Relaxed structures from a DFT study of the etch step (*N)2(*NH)Si(OH) + HF(g) → (*N)(*NH)SiF(OH) + *NH (HF breaking the Si-N back bond (to *N), with a neighbouring group of the surface as the proton's relay) on β-Si3N4(0001) with 6.0 OH and 6.0 NH per nm²

They can include metastable forms, forms that only their symmetry keeps from distorting, and reference structures, such as a clean host or a free molecule. Many lattices were held, and may come from another functional. Learned potentials proposed many of the starting structures, and made any amorphous part.

A slab (1 F, 37 H, 60 N, 9 O and 45 Si atoms), relaxed in r2SCAN+rVV10 with the first 60 atoms held:
152
Lattice="13.1581 0 0 -6.5791 11.3953 0 0 0 22.5" pbc="T T F"
H 10.907 0.976 6
H 6.859 1.361 6
H 1.971 1.461 6
H 4.328 4.775 6
H 0.28 5.159 6
H 8.55 5.26 6
H -2.251 8.573 6
H 6.859 8.958 6
H 1.971 9.058 6
H 4.546 1.866 6.36
H -0.657 2.727 6.36
H 9.269 3.005 6.359
H -2.033 5.664 6.36
H 5.922 6.525 6.36
H 2.689 6.803 6.359
H 4.546 9.463 6.36
H -0.657 10.323 6.36
H -3.89 10.602 6.359
N 8.772 0 7.197
Si 10.487 0.212 7.197
Si 7.731 1.379 7.197
Si 1.52 2.207 7.197
N -0.203 2.392 7.197
N 4.609 2.426 7.197
N 8.752 2.779 7.197
N 2.193 3.798 7.197
Si 3.908 4.011 7.197
Si 1.152 5.177 7.197
Si 8.099 6.006 7.197
N -1.97 6.225 7.197
N 6.376 6.191 7.197
N 2.173 6.577 7.197
N -4.386 7.597 7.197
Si -2.672 7.809 7.197
Si 7.731 8.975 7.197
Si 1.52 9.804 7.197
N -0.203 9.989 7.197
N 4.609 10.023 7.197
N -4.406 10.375 7.197
N 4.386 0 8.649
N 10.985 1.02 8.649
N 1.97 1.372 8.649
N 6.783 1.406 8.649
Si 5.059 1.591 8.649
Si -1.152 2.42 8.649
Si 9.251 3.586 8.649
N -2.193 3.799 8.649
N 4.406 4.818 8.649
N 0.203 5.205 8.649
N 8.549 5.171 8.649
Si -1.52 5.389 8.649
Si 5.427 6.218 8.649
Si 2.672 7.384 8.649
N 4.386 7.597 8.649
N -2.173 8.617 8.649
N 1.97 8.969 8.649
N 6.782 9.003 8.649
Si 5.059 9.188 8.649
Si -1.152 10.017 8.649
Si -3.908 11.183 8.649
N 8.773 0.004 10.12
Si 10.494 0.2 10.097
Si 7.74 1.393 10.096
Si 1.503 2.208 10.098
N -0.222 2.392 10.1
N 4.614 2.41 10.096
N 8.765 2.793 10.1
N 2.195 3.796 10.118
Si 3.913 3.998 10.096
Si 1.159 5.185 10.098
Si 8.082 6.008 10.097
N -1.964 6.206 10.1
N 6.357 6.195 10.101
N 2.181 6.59 10.101
N -4.386 7.597 10.117
Si -2.665 7.793 10.096
Si 7.74 8.987 10.098
Si 1.508 9.809 10.1
N -0.218 9.994 10.098
N 4.616 10.009 10.097
N -4.394 10.389 10.099
N 6.797 1.434 11.547
N 4.414 4.795 11.55
N 0.216 5.184 11.542
N 8.518 5.177 11.549
N -2.163 8.592 11.545
N 6.801 9.025 11.55
N 10.996 0.992 11.551
N 1.94 1.377 11.551
Si 5.075 1.587 11.557
Si -1.164 2.405 11.565
Si 9.242 3.609 11.563
Si -1.497 5.38 11.562
Si 5.408 6.212 11.563
Si 2.659 7.402 11.568
N 4.384 7.602 11.641
N 1.955 8.988 11.558
Si 5.079 9.183 11.558
Si -1.168 10.002 11.556
Si -3.915 11.203 11.561
N 4.385 0.001 11.654
N 10.961 3.795 11.663
N 2.138 6.536 12.933
Si 10.47 0.216 13.013
Si 7.726 1.371 13.013
Si 1.535 2.217 13.02
N -0.17 2.416 12.975
N 4.554 2.441 12.958
N 8.753 2.743 12.973
Si 3.879 4.021 13.006
Si 1.149 5.168 13.016
Si 8.114 6.022 13.016
N -2.006 6.245 12.962
N 6.406 6.214 12.974
Si -2.686 7.816 13.011
Si 7.733 8.96 13.017
Si 1.526 9.826 13.006
N -0.174 10.028 12.964
N 4.563 10.034 12.966
N -4.396 10.333 12.967
N 8.768 0.012 13.149
N -4.384 7.6 13.136
N 2.19 3.801 13.159
H 4.084 1.82 13.619
H 9.528 2.642 13.63
H -0.472 3.136 13.633
H -2.453 5.624 13.638
H 4.14 9.382 13.629
H -3.622 10.234 13.627
H -0.482 10.752 13.615
H 6.083 6.913 13.651
H 2.461 6.946 13.807
H 5.409 5.079 14.112
H 1.877 0.431 14.238
H 6.004 1.955 14.236
H 8.455 4.237 14.236
H -1.305 8.992 14.228
O 10.924 1.078 14.325
O 6.74 1.324 14.315
O 2.063 1.382 14.319
H 11.842 1.391 14.253
O 4.483 4.814 14.323
O 0.181 5.117 14.33
O 8.637 5.189 14.319
H -0.519 5.789 14.293
O -2.225 8.689 14.312
O 2.021 8.942 14.294
O 6.774 8.915 14.332
H 6.027 9.531 14.285
H 4.151 6.237 14.92
F 4.122 7.177 15.123
H 2.156 9.407 15.125

A slab (1 F, 37 H, 60 N, 9 O and 45 Si atoms), relaxed in r2SCAN+rVV10 with the first 60 atoms held:
152
Lattice="13.1581 0 0 -6.5791 11.3953 0 0 0 22.5" pbc="T T F"
H 10.907 0.976 6
H 6.859 1.361 6
H 1.971 1.461 6
H 4.328 4.775 6
H 0.28 5.159 6
H 8.55 5.26 6
H -2.251 8.573 6
H 6.859 8.958 6
H 1.971 9.058 6
H 4.546 1.866 6.36
H -0.657 2.727 6.36
H 9.269 3.005 6.359
H -2.033 5.664 6.36
H 5.922 6.525 6.36
H 2.689 6.803 6.359
H 4.546 9.463 6.36
H -0.657 10.323 6.36
H -3.89 10.602 6.359
N 8.772 0 7.197
Si 10.487 0.212 7.197
Si 7.731 1.379 7.197
Si 1.52 2.207 7.197
N -0.203 2.392 7.197
N 4.609 2.426 7.197
N 8.752 2.779 7.197
N 2.193 3.798 7.197
Si 3.908 4.011 7.197
Si 1.152 5.177 7.197
Si 8.099 6.006 7.197
N -1.97 6.225 7.197
N 6.376 6.191 7.197
N 2.173 6.577 7.197
N -4.386 7.597 7.197
Si -2.672 7.809 7.197
Si 7.731 8.975 7.197
Si 1.52 9.804 7.197
N -0.203 9.989 7.197
N 4.609 10.023 7.197
N -4.406 10.375 7.197
N 4.386 0 8.649
N 10.985 1.02 8.649
N 1.97 1.372 8.649
N 6.783 1.406 8.649
Si 5.059 1.591 8.649
Si -1.152 2.42 8.649
Si 9.251 3.586 8.649
N -2.193 3.799 8.649
N 4.406 4.818 8.649
N 0.203 5.205 8.649
N 8.549 5.171 8.649
Si -1.52 5.389 8.649
Si 5.427 6.218 8.649
Si 2.672 7.384 8.649
N 4.386 7.597 8.649
N -2.173 8.617 8.649
N 1.97 8.969 8.649
N 6.782 9.003 8.649
Si 5.059 9.188 8.649
Si -1.152 10.017 8.649
Si -3.908 11.183 8.649
Si 10.496 0.198 10.097
Si 7.742 1.385 10.097
Si 1.509 2.209 10.103
N -0.218 2.395 10.099
N 4.619 2.418 10.097
N 8.764 2.788 10.1
N 2.19 3.802 10.114
Si 3.907 4.002 10.088
Si 1.158 5.192 10.097
Si 8.085 6.007 10.098
N -1.968 6.204 10.098
N 6.359 6.193 10.098
N 2.181 6.594 10.1
N -4.384 7.593 10.115
Si -2.665 7.795 10.1
Si 7.741 8.983 10.096
Si 1.502 9.806 10.095
N -0.221 9.99 10.099
N 4.618 10.007 10.099
N -4.398 10.39 10.103
N 2.197 11.393 10.119
N 10.999 0.995 11.548
N 4.384 4.83 11.529
N 0.216 5.231 11.547
N 8.514 5.166 11.549
N 1.944 8.977 11.548
N 6.796 8.979 11.539
N 4.387 0 11.645
N 1.967 1.395 11.555
N 6.802 1.404 11.554
Si 5.076 1.585 11.556
Si -1.152 2.403 11.568
Si 9.246 3.601 11.562
Si -1.507 5.386 11.564
Si 5.412 6.216 11.555
Si 2.664 7.407 11.56
N -2.168 8.589 11.552
Si 5.087 9.183 11.559
Si -1.175 10.001 11.56
Si -3.918 11.204 11.572
N -2.19 3.793 11.667
N 4.382 7.603 11.664
N 4.598 2.489 12.914
N -4.458 10.34 12.934
Si 10.484 0.218 13.012
Si 7.737 1.353 13.001
Si 1.564 2.213 13.03
N -0.146 2.411 12.969
N 8.762 2.727 12.974
Si 3.887 4.018 12.967
Si 1.144 5.168 13.012
Si 8.106 6.009 13.016
N -2.026 6.242 12.963
N 6.391 6.196 12.982
N 2.169 6.546 12.971
Si -2.701 7.828 13.026
Si 7.729 8.958 13.013
Si 1.535 9.815 13.01
N -0.167 10.014 12.96
N 4.58 10.042 12.965
N 2.196 3.819 13.142
N 8.759 7.587 13.14
N 2.205 11.393 13.152
H 9.553 2.616 13.612
H -0.458 3.119 13.637
H -2.494 5.62 13.625
H 2.933 6.47 13.641
H 6.111 6.948 13.617
H 4.133 9.418 13.637
H -0.506 10.705 13.628
H 4.753 2.018 13.799
H -4.103 10.706 13.812
H 8.449 4.213 14.204
H 5.295 5.181 14.196
H -0.578 5.756 14.224
O 10.934 1.091 14.319
O 6.704 1.331 14.288
O 2.042 1.371 14.344
H 11.86 1.384 14.252
O 4.382 4.84 14.325
O 0.164 5.131 14.317
O 8.625 5.164 14.313
H 1.842 8.045 14.254
O -2.212 8.639 14.348
O 6.751 8.895 14.322
H -1.298 8.951 14.261
O 2.046 8.993 14.327
H 6.064 9.578 14.29
H 2.538 1.89 14.999
H 7.11 1.102 15.13
H 4.06 3.754 15.484
F 3.798 2.944 15.928

A slab (1 F, 37 H, 60 N, 9 O and 45 Si atoms), relaxed in r2SCAN+rVV10 with the first 60 atoms held:
152
Lattice="13.1581 0 0 -6.5791 11.3953 0 0 0 22.5" pbc="T T F"
H 10.907 0.976 6
H 6.859 1.361 6
H 1.971 1.461 6
H 4.328 4.775 6
H 0.28 5.159 6
H 8.55 5.26 6
H -2.251 8.573 6
H 6.859 8.958 6
H 1.971 9.058 6
H 4.546 1.866 6.36
H -0.657 2.727 6.36
H 9.269 3.005 6.359
H -2.033 5.664 6.36
H 5.922 6.525 6.36
H 2.689 6.803 6.359
H 4.546 9.463 6.36
H -0.657 10.323 6.36
H -3.89 10.602 6.359
N 8.772 0 7.197
Si 10.487 0.212 7.197
Si 7.731 1.379 7.197
Si 1.52 2.207 7.197
N -0.203 2.392 7.197
N 4.609 2.426 7.197
N 8.752 2.779 7.197
N 2.193 3.798 7.197
Si 3.908 4.011 7.197
Si 1.152 5.177 7.197
Si 8.099 6.006 7.197
N -1.97 6.225 7.197
N 6.376 6.191 7.197
N 2.173 6.577 7.197
N -4.386 7.597 7.197
Si -2.672 7.809 7.197
Si 7.731 8.975 7.197
Si 1.52 9.804 7.197
N -0.203 9.989 7.197
N 4.609 10.023 7.197
N -4.406 10.375 7.197
N 4.386 0 8.649
N 10.985 1.02 8.649
N 1.97 1.372 8.649
N 6.783 1.406 8.649
Si 5.059 1.591 8.649
Si -1.152 2.42 8.649
Si 9.251 3.586 8.649
N -2.193 3.799 8.649
N 4.406 4.818 8.649
N 0.203 5.205 8.649
N 8.549 5.171 8.649
Si -1.52 5.389 8.649
Si 5.427 6.218 8.649
Si 2.672 7.384 8.649
N 4.386 7.597 8.649
N -2.173 8.617 8.649
N 1.97 8.969 8.649
N 6.782 9.003 8.649
Si 5.059 9.188 8.649
Si -1.152 10.017 8.649
Si -3.908 11.183 8.649
N 8.778 0.009 10.128
Si 10.502 0.211 10.111
Si 7.737 1.394 10.096
Si 1.51 2.214 10.082
N -0.214 2.4 10.113
N 4.631 2.421 10.094
N 8.769 2.787 10.096
N 2.189 3.805 10.144
Si 3.91 3.999 10.103
Si 1.158 5.195 10.105
Si 8.08 5.995 10.101
N -1.969 6.202 10.097
N 6.351 6.17 10.106
N 2.186 6.594 10.096
N 8.771 7.581 10.116
Si -2.668 7.79 10.097
Si 7.743 8.971 10.093
Si 1.507 9.814 10.094
N -0.218 9.99 10.1
N 4.621 10.015 10.101
N -4.383 10.358 10.086
N 2.053 1.336 11.416
N 6.79 1.437 11.548
N 8.523 5.159 11.549
Si 2.684 7.423 11.54
N 1.95 8.982 11.541
N 6.804 8.995 11.54
Si -3.895 11.159 11.548
N 11.006 1.005 11.583
Si 5.064 1.579 11.553
Si -1.103 2.404 11.611
Si 9.262 3.595 11.554
N 4.37 4.794 11.574
N 0.216 5.257 11.561
Si -1.513 5.378 11.561
Si 5.403 6.191 11.569
N 4.399 7.601 11.645
N -2.163 8.578 11.551
Si 5.096 9.184 11.556
Si -1.162 9.984 11.568
N -2.178 3.784 11.651
N -2.173 11.377 11.668
H 2.4 1.966 12.124
N 4.486 2.435 12.944
N -4.425 10.317 12.929
Si 10.45 0.196 13.002
Si 7.719 1.358 13.004
N 8.761 2.723 12.96
Si 3.831 4.023 13.048
Si 1.128 5.271 13.033
Si 8.109 6.002 13.013
N -2.041 6.23 12.965
N 6.403 6.198 12.973
N 2.218 6.576 12.951
Si -2.706 7.822 13.024
Si 7.733 8.954 13.014
Si 1.529 9.799 13.013
N -0.169 9.982 12.977
N 4.563 10.031 12.966
N -0.216 2.375 13.087
N 8.758 7.581 13.144
N 2.172 11.385 13.141
N 2.118 3.881 13.308
H 4.052 1.791 13.603
H 9.534 2.641 13.618
H -2.531 5.605 13.608
H 2.991 6.465 13.607
H 6.109 6.924 13.63
H 4.11 9.392 13.62
H -0.488 10.683 13.646
H -0.934 2.15 13.786
H -3.926 10.551 13.78
Si 1.156 2.663 14.052
H -0.665 5.902 14.109
H 6.011 1.973 14.245
H 8.437 4.21 14.215
H 5.295 5.171 14.202
O 10.902 1.069 14.335
O 6.74 1.334 14.313
F 2.118 1.4 14.283
O 4.378 4.866 14.335
O 8.629 5.159 14.314
O 0.153 5.406 14.338
H 1.892 8.044 14.274
O -2.22 8.637 14.346
H -1.302 8.941 14.272
O 6.749 8.904 14.317
O 2.075 8.997 14.329
H 6.063 9.588 14.27
H 10.473 0.821 15.16
O 0.676 2.963 15.572
H 0.298 3.847 15.665

A slab (1 F, 37 H, 60 N, 9 O and 45 Si atoms), relaxed in r2SCAN+rVV10 with the first 60 atoms held:
152
Lattice="13.1581 0 0 -6.5791 11.3953 0 0 0 22.5" pbc="T T F"
H 10.907 0.976 6
H 6.859 1.361 6
H 1.971 1.461 6
H 4.328 4.775 6
H 0.28 5.159 6
H 8.55 5.26 6
H -2.251 8.573 6
H 6.859 8.958 6
H 1.971 9.058 6
H 4.546 1.866 6.36
H -0.657 2.727 6.36
H 9.269 3.005 6.359
H -2.033 5.664 6.36
H 5.922 6.525 6.36
H 2.689 6.803 6.359
H 4.546 9.463 6.36
H -0.657 10.323 6.36
H -3.89 10.602 6.359
N 8.772 0 7.197
Si 10.487 0.212 7.197
Si 7.731 1.379 7.197
Si 1.52 2.207 7.197
N -0.203 2.392 7.197
N 4.609 2.426 7.197
N 8.752 2.779 7.197
N 2.193 3.798 7.197
Si 3.908 4.011 7.197
Si 1.152 5.177 7.197
Si 8.099 6.006 7.197
N -1.97 6.225 7.197
N 6.376 6.191 7.197
N 2.173 6.577 7.197
N -4.386 7.597 7.197
Si -2.672 7.809 7.197
Si 7.731 8.975 7.197
Si 1.52 9.804 7.197
N -0.203 9.989 7.197
N 4.609 10.023 7.197
N -4.406 10.375 7.197
N 4.386 0 8.649
N 10.985 1.02 8.649
N 1.97 1.372 8.649
N 6.783 1.406 8.649
Si 5.059 1.591 8.649
Si -1.152 2.42 8.649
Si 9.251 3.586 8.649
N -2.193 3.799 8.649
N 4.406 4.818 8.649
N 0.203 5.205 8.649
N 8.549 5.171 8.649
Si -1.52 5.389 8.649
Si 5.427 6.218 8.649
Si 2.672 7.384 8.649
N 4.386 7.597 8.649
N -2.173 8.617 8.649
N 1.97 8.969 8.649
N 6.782 9.003 8.649
Si 5.059 9.188 8.649
Si -1.152 10.017 8.649
Si -3.908 11.183 8.649
N 8.774 0.017 10.126
Si 10.496 0.215 10.108
Si 7.73 1.4 10.103
Si 1.511 2.212 10.094
N -0.218 2.417 10.118
N 4.6 2.41 10.093
N 8.768 2.792 10.099
N 2.185 3.807 10.135
Si 3.902 3.998 10.102
Si 1.157 5.197 10.106
Si 8.075 5.988 10.101
N -1.97 6.208 10.098
N 6.348 6.166 10.107
N 2.184 6.598 10.097
N 8.764 7.569 10.118
Si -2.678 7.795 10.094
Si 7.744 8.962 10.085
Si 1.512 9.819 10.091
N -0.215 9.986 10.098
N 4.62 10.021 10.098
N -4.349 10.316 10.068
N 1.956 1.286 11.442
N 6.776 1.448 11.55
Si 2.683 7.436 11.537
N 1.982 9.005 11.533
N 6.798 8.995 11.53
Si 5.088 9.185 11.549
Si -3.89 11.148 11.524
N 11.001 1.014 11.579
Si 5.046 1.583 11.561
Si -1.121 2.42 11.606
Si 9.254 3.594 11.563
N 4.366 4.791 11.571
N 8.52 5.161 11.552
N 0.213 5.265 11.565
Si -1.514 5.393 11.563
Si 5.396 6.186 11.567
N 4.399 7.601 11.642
N -2.192 8.596 11.55
Si -1.16 9.989 11.562
N -2.184 11.38 11.637
N -2.182 3.799 11.671
H 1.194 1.281 12.12
N -0.16 9.939 12.933
N -4.46 10.342 12.917
Si 10.434 0.199 12.993
Si 7.694 1.356 13.02
N 4.476 2.426 12.957
N 8.754 2.719 12.961
Si 3.819 4.011 13.041
Si 1.128 5.301 13.037
Si 8.1 6.005 13.01
N 6.397 6.197 12.971
N -2.047 6.252 12.966
N 2.214 6.602 12.951
Si -2.719 7.838 13.008
Si 7.716 8.963 13.003
Si 1.519 9.803 13.009
N 4.563 10.036 12.963
N -0.173 2.306 13.056
N 8.744 7.59 13.149
N 2.164 11.391 13.139
N 2.11 3.916 13.322
H 3.944 1.78 13.537
H 9.525 2.636 13.621
H -2.541 5.62 13.601
H 2.99 6.485 13.604
H 6.092 6.91 13.634
H 4.089 9.398 13.605
H -0.852 1.955 13.747
H -0.646 10.125 13.804
H -4.039 10.673 13.777
Si 1.171 2.697 14.051
H -0.671 5.942 14.093
H 5.955 1.951 14.208
H 8.441 4.222 14.222
H 5.295 5.143 14.203
H 6.035 9.587 14.243
O 10.913 1.075 14.317
F 2.107 1.423 14.331
O 6.735 1.38 14.332
O 4.369 4.866 14.323
O 8.629 5.173 14.316
O 0.135 5.429 14.331
H 1.862 8.07 14.301
O -2.207 8.686 14.321
O 6.747 8.929 14.319
O 2.069 9.018 14.335
H -2.774 8.575 15.091
H 10.517 0.822 15.157
O 0.633 2.998 15.552
H 0.253 3.884 15.623
